Relaxed structures: R-3m Bi(01-15) on I4/mmm Ba2ZrS4(101)

5 cells of Bi(01-15) on 4 of Ba2ZrS4(101), with [31-4-1] along [010]; the film is strained by −1.7% and −3.9% in the plane and +3.0% along its normal. The learned potential PET-MAD placed the film on the substrate, for up to three pairs of terminations. DFT then relaxed up to 6 Å on each side of the interface, with the rest of the substrate held and the rest of the film rigid, and the same atoms of each slab alone.

The interface (Ba40Bi60S80Zr20), relaxed in r2SCAN+rVV10:
200
Lattice="-9.917 0 0 4.9585 -16.5251 0 0 0 50.4" pbc="T T F"
Ba -2.48 -11.736 7.438
Ba -4.959 -3.473 7.438
S -4.722 -9.566 7.661
S -0.239 -9.562 7.67
S -7.201 -1.304 7.661
S -2.718 -1.3 7.67
Ba -4.946 -16.141 8.775
Ba -7.425 -7.878 8.775
Ba -0.006 -16.01 8.981
Ba -2.486 -7.747 8.981
S -4.64 -13.074 9.26
S -0.323 -13.017 9.292
S -7.119 -4.811 9.26
S -2.802 -4.755 9.292
Zr -4.983 -10.614 9.923
Zr 0.018 -10.589 9.933
Zr -7.462 -2.351 9.923
Zr -2.461 -2.326 9.933
S 2.476 -10.771 9.974
S -0.003 -2.508 9.974
S -2.484 -10.518 10.304
S -4.964 -2.255 10.304
S -2.598 -16.413 10.935
S 2.595 -16.364 10.925
S -5.077 -8.15 10.935
S 0.116 -8.101 10.925
Ba -2.509 -13.411 11.84
Ba -4.988 -5.148 11.84
Ba 2.502 -13.429 11.903
Ba 0.023 -5.167 11.903
S -5.009 -11.332 12.409
S 0.051 -11.311 12.416
S -7.489 -3.069 12.409
S -2.428 -3.049 12.416
Ba -2.479 -9.184 13.111
Ba 2.479 -9.184 13.111
Ba -4.958 -0.922 13.111
Ba 0 -0.922 13.111
S -4.958 -14.522 14.031
S 0 -14.522 14.031
S -7.438 -6.26 14.031
S -2.479 -6.26 14.031
Zr -4.959 -12.062 14.805
S -2.479 -12.062 14.805
Zr 0 -12.062 14.805
S 2.479 -12.062 14.805
Zr -7.438 -3.799 14.805
S -4.958 -3.799 14.805
Zr -2.479 -3.799 14.805
S 0 -3.799 14.805
S -4.958 -9.601 15.579
S 0 -9.601 15.579
S -7.438 -1.339 15.579
S -2.479 -1.339 15.579
Ba -2.479 -14.939 16.499
Ba 2.479 -14.939 16.499
Ba -4.959 -6.676 16.499
Ba 0 -6.676 16.499
S -4.958 -12.806 17.17
S 0 -12.806 17.17
S -7.438 -4.543 17.17
S -2.479 -4.543 17.17
Ba -2.479 -10.672 17.841
Ba 2.479 -10.672 17.841
Ba -4.958 -2.41 17.841
Ba 0 -2.41 17.841
S -4.959 -16.01 18.761
S 0 -16.01 18.761
S -7.438 -7.747 18.761
S -2.479 -7.747 18.761
Zr -4.959 -13.55 19.535
S -2.479 -13.55 19.535
Zr 0 -13.55 19.535
S 2.479 -13.55 19.535
Zr -7.438 -5.287 19.535
S -4.958 -5.287 19.535
Zr -2.479 -5.287 19.535
S 0 -5.287 19.535
S -4.958 -11.089 20.309
S 0 -11.089 20.309
S -7.438 -2.826 20.309
S -2.479 -2.826 20.309
Ba -2.479 -16.427 21.229
Ba 2.479 -16.427 21.229
Ba -4.959 -8.164 21.229
Ba 0 -8.164 21.229
S -4.959 -14.293 21.9
S 0 -14.293 21.9
S -7.438 -6.031 21.9
S -2.479 -6.031 21.9
Ba -2.479 -12.16 22.571
Ba 2.479 -12.16 22.571
Ba -4.958 -3.898 22.571
Ba 0 -3.898 22.571
S -2.479 -9.235 23.491
S 2.479 -9.235 23.491
S -4.958 -0.973 23.491
S 0 -0.973 23.491
Zr -4.958 -15.037 24.265
S -2.479 -15.037 24.265
Zr 0 -15.037 24.265
S 2.479 -15.037 24.265
Zr -7.438 -6.775 24.265
S -4.958 -6.775 24.265
Zr -2.479 -6.775 24.265
S 0 -6.775 24.265
S -4.965 -12.573 25.049
S 0.007 -12.579 25.004
S -7.442 -4.331 25.091
S -2.465 -4.316 25.052
Ba -0.042 -9.655 25.893
Ba -4.926 -9.657 25.977
Ba -2.454 -1.37 25.966
Ba -7.433 -1.411 26.064
S -4.915 -15.86 26.622
S 0.001 -15.877 26.611
S -2.456 -7.556 26.636
S -7.514 -7.535 26.651
Ba -2.459 -13.595 27.259
Ba 2.508 -13.622 27.302
Ba -4.949 -5.348 27.3
Ba -0.025 -5.329 27.319
S -2.268 -10.607 28.119
S 2.179 -10.653 28.212
S -4.751 -2.36 28.258
S -0.061 -2.347 28.269
Zr 2.459 -8.276 28.898
Zr -0.016 -16.433 28.978
Zr -4.904 -16.31 28.987
Zr -2.539 -8.217 28.984
S -5.025 -8.476 29.083
S 2.528 -16.425 29.26
S 0.013 -13.927 29.29
S -7.404 -0.069 29.334
S -4.855 -13.899 29.365
S -0.013 -8.134 29.481
S -2.646 -5.78 29.49
S -7.344 -5.736 29.454
Ba -2.372 -2.883 30.189
Ba -0.12 -11.176 30.259
Bi -7.336 -2.563 31.712
Bi 3.643 -12.511 31.756
Bi -3.208 -9.258 32.005
Bi -0.305 -5.878 31.956
Bi 0.657 -15.89 32.055
Bi -7.205 -5.578 32.071
Bi 3.627 -15.44 32.58
Bi -3.344 -12.251 32.576
Bi -4.574 -2.258 32.947
Bi -0.357 -8.722 32.979
Bi -3.107 -15.542 33.845
Bi -0.102 -12.162 33.928
Bi -7.017 -8.758 33.861
Bi -4.032 -5.525 33.893
Bi -1.147 -2.25 33.87
Bi 2.802 -11.684 34.598
Bi -8.152 -1.963 34.568
Bi -0.265 -15.043 34.785
Bi -4.145 -8.398 34.774
Bi -1.13 -5.108 34.755
Bi 2.987 -14.964 35.625
Bi -3.931 -11.724 35.624
Bi -0.988 -8.349 35.946
Bi -7.902 -5.062 36.024
Bi -5.011 -1.771 35.974
Bi -4.036 -14.631 36.551
Bi -1.07 -11.309 36.627
Bi 1.977 -8.012 36.649
Bi -2.048 -1.327 36.576
Bi -4.957 -4.733 36.671
Bi -0.845 -14.504 38.116
Bi 2.13 -11.199 38.116
Bi -4.812 -7.894 38.116
Bi -1.837 -4.589 38.116
Bi -8.779 -1.284 38.116
Bi 2.045 -14.117 38.976
Bi -4.897 -10.812 38.976
Bi -1.922 -7.507 38.976
Bi 1.053 -4.202 38.976
Bi -5.889 -0.897 38.976
Bi -4.628 -14.06 40.151
Bi -1.653 -10.755 40.151
Bi 1.322 -7.45 40.151
Bi -5.62 -4.146 40.151
Bi -2.645 -0.841 40.151
Bi -1.73 -13.679 40.883
Bi 1.245 -10.374 40.883
Bi -5.697 -7.069 40.883
Bi -2.721 -3.764 40.883
Bi -9.663 -0.459 40.883
Bi 1.54 -13.655 42.138
Bi -5.402 -10.35 42.138
Bi -2.427 -7.045 42.138
Bi 0.548 -3.74 42.138
Bi -6.394 -0.435 42.138
Bi -5.485 -13.267 42.939
Bi -2.51 -9.962 42.939
Bi 0.465 -6.657 42.939
Bi -6.477 -3.352 42.939
Bi -3.502 -0.047 42.939

The strained slab of R-3m Bi(01-15) alone (Bi60), relaxed in r2SCAN+rVV10:
60
Lattice="-9.917 0 0 4.9585 -16.5251 0 0 0 25.6" pbc="T T F"
Bi 0.678 -15.828 7.303
Bi 3.653 -12.523 7.303
Bi -3.289 -9.218 7.303
Bi -0.314 -5.913 7.303
Bi -7.256 -2.608 7.303
Bi 3.548 -15.412 8.206
Bi -3.394 -12.107 8.206
Bi -0.419 -8.802 8.206
Bi -7.36 -5.497 8.206
Bi -4.385 -2.192 8.206
Bi -3.087 -15.447 9.24
Bi -0.112 -12.142 9.24
Bi -7.054 -8.837 9.24
Bi -4.079 -5.532 9.24
Bi -1.104 -2.227 9.24
Bi -0.212 -15.028 10.058
Bi 2.763 -11.723 10.058
Bi -4.179 -8.418 10.058
Bi -1.203 -5.113 10.058
Bi -8.145 -1.808 10.058
Bi 2.975 -14.965 11.246
Bi -3.967 -11.66 11.246
Bi -0.992 -8.355 11.246
Bi -7.933 -5.05 11.246
Bi -4.958 -1.745 11.246
Bi -3.996 -14.615 11.983
Bi -1.021 -11.31 11.983
Bi 1.954 -8.005 11.983
Bi -4.988 -4.7 11.983
Bi -2.013 -1.395 11.983
Bi -0.811 -14.486 13.519
Bi 2.164 -11.181 13.519
Bi -4.778 -7.876 13.519
Bi -1.802 -4.571 13.519
Bi -8.744 -1.266 13.519
Bi 2.08 -14.098 14.379
Bi -4.862 -10.793 14.379
Bi -1.887 -7.488 14.379
Bi 1.088 -4.183 14.379
Bi -5.854 -0.878 14.379
Bi -4.594 -14.042 15.553
Bi -1.619 -10.737 15.553
Bi 1.356 -7.432 15.553
Bi -5.585 -4.127 15.553
Bi -2.611 -0.822 15.553
Bi -1.695 -13.66 16.285
Bi 1.28 -10.355 16.285
Bi -5.662 -7.05 16.285
Bi -2.687 -3.745 16.285
Bi -9.629 -0.44 16.285
Bi 1.574 -13.636 17.541
Bi -5.368 -10.331 17.541
Bi -2.393 -7.026 17.541
Bi 0.582 -3.721 17.541
Bi -6.359 -0.416 17.541
Bi -5.451 -13.248 18.341
Bi -2.476 -9.943 18.341
Bi 0.5 -6.638 18.341
Bi -6.442 -3.333 18.341
Bi -3.467 -0.028 18.341

The interface (Ba40Bi60S80Zr20), relaxed in r2SCAN+rVV10:
200
Lattice="-9.917 0 0 4.9585 -16.5251 0 0 0 50.4" pbc="T T F"
S -4.918 -9.608 7.151
S -7.397 -1.345 7.151
Ba -4.677 -16.089 8.3
Ba -7.156 -7.827 8.3
Ba -0.269 -16.022 8.371
Ba -2.748 -7.76 8.371
S -4.874 -13.209 9.077
S -7.354 -4.947 9.077
S -0.042 -13.12 9.192
S -2.522 -4.857 9.192
Zr -4.939 -10.771 9.283
Zr -7.419 -2.509 9.283
S 2.47 -10.65 9.534
S -0.009 -2.388 9.534
S -2.455 -10.564 9.594
S -4.934 -2.302 9.594
S 2.512 -16.384 9.681
Zr 0.003 -10.723 9.706
S 0.033 -8.122 9.681
Zr -2.476 -2.461 9.706
S -2.497 -16.428 10.5
S -4.976 -8.165 10.5
Ba 2.563 -13.491 11.213
Ba 0.083 -5.229 11.213
Ba -2.527 -13.434 11.34
Ba -5.006 -5.172 11.34
S -4.971 -11.301 11.915
S -7.45 -3.039 11.915
S 0.01 -10.972 12.052
S -2.469 -2.709 12.052
Ba -2.656 -9.215 12.663
Ba 2.654 -9.214 12.659
Ba -5.135 -0.953 12.663
Ba 0.175 -0.951 12.659
S -4.958 -14.522 13.525
S 0 -14.522 13.525
S -7.438 -6.26 13.525
S -2.479 -6.26 13.525
Zr -4.959 -12.062 14.3
S -2.479 -12.062 14.3
Zr 0 -12.062 14.3
S 2.479 -12.062 14.3
Zr -7.438 -3.799 14.3
S -4.958 -3.799 14.3
Zr -2.479 -3.799 14.3
S 0 -3.799 14.3
S -4.958 -9.601 15.073
S 0 -9.601 15.073
S -7.438 -1.339 15.073
S -2.479 -1.339 15.073
Ba -2.479 -14.939 15.993
Ba 2.479 -14.939 15.993
Ba -4.959 -6.676 15.993
Ba 0 -6.676 15.993
S -4.958 -12.806 16.665
S 0 -12.806 16.665
S -7.438 -4.543 16.665
S -2.479 -4.543 16.665
Ba -2.479 -10.672 17.335
Ba 2.479 -10.672 17.335
Ba -4.958 -2.41 17.335
Ba 0 -2.41 17.335
S -4.959 -16.01 18.256
S 0 -16.01 18.256
S -7.438 -7.747 18.256
S -2.479 -7.747 18.256
Zr -4.959 -13.55 19.029
S -2.479 -13.55 19.029
Zr 0 -13.55 19.029
S 2.479 -13.55 19.029
Zr -7.438 -5.287 19.029
S -4.958 -5.287 19.029
Zr -2.479 -5.287 19.029
S 0 -5.287 19.029
S -4.958 -11.089 19.803
S 0 -11.089 19.803
S -7.438 -2.826 19.803
S -2.479 -2.826 19.803
Ba -2.479 -16.427 20.723
Ba 2.479 -16.427 20.723
Ba -4.959 -8.164 20.723
Ba 0 -8.164 20.723
S -4.959 -14.293 21.395
S 0 -14.293 21.395
S -7.438 -6.031 21.395
S -2.479 -6.031 21.395
Ba -2.479 -12.16 22.065
Ba 2.479 -12.16 22.065
Ba -4.958 -3.898 22.065
Ba 0 -3.898 22.065
S -2.479 -9.235 22.985
S 2.479 -9.235 22.985
S -4.958 -0.973 22.985
S 0 -0.973 22.985
Zr -4.958 -15.037 23.759
S -2.479 -15.037 23.759
Zr 0 -15.037 23.759
S 2.479 -15.037 23.759
Zr -7.438 -6.775 23.759
S -4.958 -6.775 23.759
Zr -2.479 -6.775 23.759
S 0 -6.775 23.759
S -4.958 -12.577 24.533
S 0 -12.577 24.533
S -7.438 -4.314 24.533
S -2.479 -4.314 24.533
Ba -4.885 -9.626 25.449
Ba -0.086 -9.604 25.365
Ba -7.322 -1.367 25.442
Ba -2.603 -1.345 25.384
S -4.925 -15.968 26.06
S -0.016 -15.807 26.137
S -7.435 -7.656 26.084
S -2.47 -7.562 26.127
Ba -2.453 -13.682 26.75
Ba -4.943 -5.394 26.721
Ba 2.439 -13.647 26.811
Ba -0.011 -5.358 26.801
S -5.006 -2.407 27.547
S -2.518 -10.664 27.558
S 2.544 -10.671 27.958
S 0.046 -2.446 28.062
Zr -4.966 -16.387 28.395
S 2.501 -16.47 28.467
Zr -7.427 -8.069 28.454
S -2.514 -16.496 28.624
S -4.974 -8.221 28.579
S 0.028 -8.139 28.557
Zr -0.012 -16.401 28.718
Zr -2.498 -8.114 28.654
S -4.94 -13.993 28.963
S -0.025 -13.959 29.014
S -7.377 -5.685 28.957
S -2.512 -5.692 28.95
Ba -0.122 -11.021 29.458
Ba -2.664 -2.796 29.59
Ba -4.821 -11.109 29.775
Ba -7.254 -2.826 29.816
S -2.472 -9.298 30.887
S -4.877 -1.032 30.874
Bi -6.915 -8.618 31.976
Bi -2.811 -15.123 32.138
Bi -3.953 -5.228 32.077
Bi -0.744 -1.815 32.376
Bi 0.09 -12.129 32.628
Bi -3.992 -8.146 32.878
Bi -1.022 -4.831 32.932
Bi 3.01 -11.504 33.041
Bi 0.077 -15.061 33.096
Bi -7.791 -1.428 33.198
Bi -7.651 -4.861 33.964
Bi 3.321 -14.783 34.126
Bi -0.725 -8.185 34.071
Bi -3.663 -11.429 34.195
Bi -4.612 -1.648 34.312
Bi 2.181 -7.752 34.791
Bi -3.709 -14.342 34.916
Bi -4.788 -4.599 34.918
Bi -1.745 -1.097 35.122
Bi -0.835 -10.985 35.19
Bi -1.585 -4.39 36
Bi -0.541 -14.386 36.093
Bi 2.411 -10.963 36.118
Bi -8.483 -1.094 36.229
Bi -4.561 -7.685 36.262
Bi -1.598 -7.308 36.848
Bi -8.555 -4.093 36.753
Bi 2.377 -13.909 36.863
Bi -4.598 -10.631 36.947
Bi -5.552 -0.752 37.028
Bi -4.397 -13.839 38.405
Bi -1.422 -10.534 38.405
Bi 1.553 -7.229 38.405
Bi -5.389 -3.924 38.405
Bi -2.414 -0.619 38.405
Bi -1.507 -13.452 39.265
Bi 1.468 -10.146 39.265
Bi -5.474 -6.841 39.265
Bi -2.499 -3.536 39.265
Bi -9.441 -0.231 39.265
Bi 1.736 -13.395 40.44
Bi -5.205 -10.09 40.44
Bi -2.23 -6.785 40.44
Bi 0.745 -3.48 40.44
Bi -6.197 -0.175 40.44
Bi 1.66 -16.319 41.172
Bi -5.282 -13.014 41.172
Bi -2.307 -9.709 41.172
Bi 0.669 -6.404 41.172
Bi -6.273 -3.099 41.172
Bi -4.988 -16.294 42.427
Bi -2.013 -12.989 42.427
Bi 0.963 -9.685 42.427
Bi -5.979 -6.38 42.427
Bi -3.004 -3.075 42.427
Bi -2.095 -15.906 43.228
Bi 0.88 -12.601 43.228
Bi -6.062 -9.296 43.228
Bi -3.087 -5.991 43.228
Bi -0.112 -2.686 43.228

The interface (Ba40Bi60S80Zr20), relaxed in r2SCAN+rVV10:
200
Lattice="-9.917 0 0 4.9585 -16.5251 0 0 0 50.4" pbc="T T F"
Ba -0.063 -14.484 7.393
Ba -2.542 -6.222 7.393
S -2.479 -9.232 7.791
S -4.958 -0.97 7.791
S 0.069 -11.611 8.047
S -2.41 -3.349 8.047
S -5.03 -11.68 8.123
S -7.51 -3.418 8.123
S 2.473 -8.914 8.266
S -0.006 -0.651 8.266
Zr -4.974 -9.333 8.491
Zr 0.007 -9.196 8.53
Zr -7.453 -1.071 8.491
Zr -2.472 -0.933 8.53
S -2.245 -15.034 9.331
S 2.217 -15.01 9.278
S -4.725 -6.772 9.331
S -0.262 -6.747 9.278
Ba -2.524 -12.039 10.15
Ba 2.502 -12.012 10.188
Ba -5.003 -3.776 10.15
Ba 0.022 -3.749 10.188
S -0.056 -9.754 10.857
S -4.906 -9.745 10.869
S -7.385 -1.482 10.869
S -2.535 -1.491 10.857
Ba -4.924 -15.941 11.426
Ba -7.403 -7.678 11.426
Ba -0.017 -15.956 11.6
Ba -2.496 -7.694 11.6
S -4.958 -13.034 12.446
S 0 -13.034 12.446
S -7.438 -4.772 12.446
S -2.479 -4.772 12.446
Zr -4.958 -10.574 13.22
S -2.479 -10.574 13.22
Zr 0 -10.574 13.22
S 2.479 -10.574 13.22
Zr -7.438 -2.311 13.22
S -4.959 -2.311 13.22
Zr -2.479 -2.311 13.22
S 0 -2.311 13.22
S -2.479 -16.376 13.994
S 2.479 -16.376 13.994
S -4.958 -8.113 13.994
S 0 -8.113 13.994
Ba -2.479 -13.451 14.914
Ba 2.479 -13.451 14.914
Ba -4.958 -5.188 14.914
Ba 0 -5.188 14.914
S -4.959 -11.318 15.585
S 0 -11.318 15.585
S -7.438 -3.055 15.585
S -2.479 -3.055 15.585
Ba -2.479 -9.184 16.256
Ba 2.479 -9.184 16.256
Ba -4.958 -0.922 16.256
Ba 0 -0.922 16.256
S -4.958 -14.522 17.176
S 0 -14.522 17.176
S -7.438 -6.26 17.176
S -2.479 -6.26 17.176
Zr -4.959 -12.062 17.95
S -2.479 -12.062 17.95
Zr 0 -12.062 17.95
S 2.479 -12.062 17.95
Zr -7.438 -3.799 17.95
S -4.958 -3.799 17.95
Zr -2.479 -3.799 17.95
S 0 -3.799 17.95
S -4.958 -9.601 18.724
S 0 -9.601 18.724
S -7.438 -1.339 18.724
S -2.479 -1.339 18.724
Ba -2.479 -14.939 19.644
Ba 2.479 -14.939 19.644
Ba -4.959 -6.676 19.644
Ba 0 -6.676 19.644
S -4.958 -12.806 20.315
S 0 -12.806 20.315
S -7.438 -4.543 20.315
S -2.479 -4.543 20.315
Ba -2.479 -10.672 20.986
Ba 2.479 -10.672 20.986
Ba -4.958 -2.41 20.986
Ba 0 -2.41 20.986
S -4.959 -16.01 21.906
S 0 -16.01 21.906
S -7.438 -7.747 21.906
S -2.479 -7.747 21.906
Zr -4.959 -13.55 22.68
S -2.479 -13.55 22.68
Zr 0 -13.55 22.68
S 2.479 -13.55 22.68
Zr -7.438 -5.287 22.68
S -4.958 -5.287 22.68
Zr -2.479 -5.287 22.68
S 0 -5.287 22.68
S -4.958 -11.089 23.454
S 0 -11.089 23.454
S -7.438 -2.826 23.454
S -2.479 -2.826 23.454
Ba -2.479 -16.427 24.374
Ba 2.479 -16.427 24.374
Ba -4.959 -8.164 24.374
Ba 0 -8.164 24.374
S -4.909 -14.285 25.059
S -0.06 -14.301 25.078
S -2.541 -6.062 25.064
S -7.375 -6.029 25.059
Ba -2.497 -12.179 25.612
Ba -4.967 -3.914 25.615
Ba 0.016 -3.914 25.649
Ba 2.497 -12.182 25.656
S 0.114 -0.928 26.543
S -2.581 -9.25 26.627
S 2.602 -9.196 26.589
S -5.056 -0.974 26.603
S 2.482 -15.082 27.219
S 0.009 -6.836 27.207
Zr -4.931 -14.975 27.495
Zr -7.406 -6.703 27.497
Zr 0.001 -15.001 27.59
S -2.471 -14.834 27.577
Zr -2.479 -6.75 27.551
S -4.944 -6.576 27.595
S -2.189 -4.313 28.134
S 0.319 -12.561 28.18
S -5.211 -12.515 28.166
S -7.701 -4.25 28.156
Ba 0.003 -9.595 28.635
Ba -2.518 -1.34 28.605
Ba -7.432 -1.227 28.727
Ba -4.969 -9.487 28.777
S 4.669 -16.012 29.75
S 2.232 -7.678 29.779
S 0.224 -15.963 29.882
S -2.224 -7.72 29.869
Ba 2.563 -13.712 30.111
Ba 0.034 -5.477 30.071
Bi -4.5 -6.393 31.732
Bi -0.657 -13.026 31.826
Bi -1.615 -2.946 32.034
Bi -3.448 -16.37 32.133
Bi 2.537 -9.863 32.087
Bi -3.525 -13.407 32.731
Bi -4.516 -3.498 32.733
Bi -0.434 -10.14 32.785
Bi -7.312 -6.907 32.816
Bi -1.391 -0.103 32.937
Bi -0.744 -6.825 33.767
Bi -3.697 -10.112 33.871
Bi -7.698 -3.496 33.922
Bi -4.711 -0.227 33.872
Bi 3.186 -13.367 34.012
Bi -3.654 -7.177 34.512
Bi 0.26 -13.834 34.609
Bi -0.662 -3.954 34.713
Bi -6.522 -10.522 34.884
Bi -7.521 -0.654 34.902
Bi -2.886 -13.864 35.792
Bi 0.145 -10.602 35.842
Bi -3.861 -3.978 35.819
Bi -6.781 -7.308 35.88
Bi -0.849 -0.717 35.907
Bi 0.161 -7.635 36.527
Bi -2.777 -10.94 36.626
Bi -3.79 -1.044 36.633
Bi 4.146 -14.311 36.705
Bi -6.765 -4.375 36.653
Bi 0.98 -14.393 38.146
Bi -5.962 -11.088 38.146
Bi -2.987 -7.783 38.146
Bi -0.012 -4.478 38.146
Bi -6.954 -1.173 38.146
Bi -1.91 -14.781 39.006
Bi 1.065 -11.476 39.006
Bi -5.877 -8.171 39.006
Bi -2.902 -4.866 39.006
Bi 0.073 -1.561 39.006
Bi -5.154 -14.837 40.181
Bi -2.179 -11.532 40.181
Bi 0.796 -8.227 40.181
Bi -6.146 -4.922 40.181
Bi -3.171 -1.617 40.181
Bi 1.864 -15.219 40.913
Bi -5.078 -11.914 40.913
Bi -2.103 -8.609 40.913
Bi 0.873 -5.304 40.913
Bi -6.069 -1.999 40.913
Bi -1.405 -15.243 42.168
Bi 1.57 -11.938 42.168
Bi -5.372 -8.633 42.168
Bi -2.397 -5.328 42.168
Bi 0.579 -2.023 42.168
Bi -4.297 -15.631 42.969
Bi -1.322 -12.326 42.969
Bi 1.653 -9.021 42.969
Bi -5.289 -5.716 42.969
Bi -2.314 -2.411 42.969
